Relaxed crystal structures

Mn2TiO5 (Cmcm), relaxed in r2SCAN+U:
{"group": "Cmcm", "cell": {"a": 3.728, "b": 10.165, "c": 9.688}, "sites": [["Ti", "4c", 0, 0.194, 0.25], ["Mn", "8f", 0, 0.1354, 0.5692], ["O", "4c", 0, 0.7646, 0.25], ["O", "8f", 0, 0.0674, 0.1151], ["O", "8f", 0, 0.3256, 0.0809]]}

MnO2 (I41/amd), relaxed in r2SCAN+U:
{"group": "I4_1/amd", "origin": 1, "cell": {"a": 3.702, "c": 8.937}, "sites": [["Mn", "4a", 0, 0, 0], ["O", "8e", 0, 0, 0.21]]}

Mn2O3 (Imm2), relaxed in r2SCAN+U:
{"group": "Imm2", "cell": {"a": 3.822, "b": 9.421, "c": 3.024}, "sites": [["Mn", "4d", 0, 0.1523, 0], ["O", "2a", 0, 0, 0.4235], ["O", "4d", 0, 0.3022, 0.5536]]}

Mn2O3 (Pmmn), relaxed in r2SCAN+U:
{"group": "Pmmn", "origin": 2, "cell": {"a": 3.811, "b": 9.403, "c": 3.054}, "sites": [["Mn", "4e", 0.25, 0.097, 0.2066], ["O", "2a", 0.25, 0.25, 0.6157], ["O", "4e", 0.25, 0.9449, 0.7821]]}

Mn2TiO5 (Cmc21), relaxed in r2SCAN+U:
{"group": "Cmc2_1", "cell": {"a": 3.706, "b": 9.884, "c": 10.011}, "sites": [["Ti", "4a", 0, 0.1778, 0.265], ["Mn", "4a", 0, 0.153, 0.5838], ["Mn", "4a", 0, 0.1279, 0.9557], ["O", "4a", 0, 0.254, 0.7524], ["O", "4a", 0, 0.0378, 0.1567], ["O", "4a", 0, 0.0631, 0.4156], ["O", "4a", 0, 0.2907, 0.0764], ["O", "4a", 0, 0.3337, 0.4259]]}

Mn2TiO5 (Cmc21), relaxed in r2SCAN+U:
{"group": "Cmc2_1", "cell": {"a": 3.759, "b": 9.646, "c": 10.161}, "sites": [["Mn", "4a", 0, 0.1847, 0.26], ["Ti", "4a", 0, 0.1292, 0.5639], ["Mn", "4a", 0, 0.1477, 0.9459], ["O", "4a", 0, 0.2474, 0.7283], ["O", "4a", 0, 0.0463, 0.1274], ["O", "4a", 0, 0.0357, 0.3944], ["O", "4a", 0, 0.3181, 0.0518], ["O", "4a", 0, 0.3006, 0.4151]]}

Mn3O5 (Cmcm), relaxed in r2SCAN+U:
{"group": "Cmcm", "cell": {"a": 3.838, "b": 9.719, "c": 9.511}, "sites": [["Mn", "4c", 0, 0.1957, 0.25], ["Mn", "8f", 0, 0.1398, 0.5663], ["O", "4c", 0, 0.7605, 0.25], ["O", "8f", 0, 0.0573, 0.1138], ["O", "8f", 0, 0.3168, 0.0763]]}
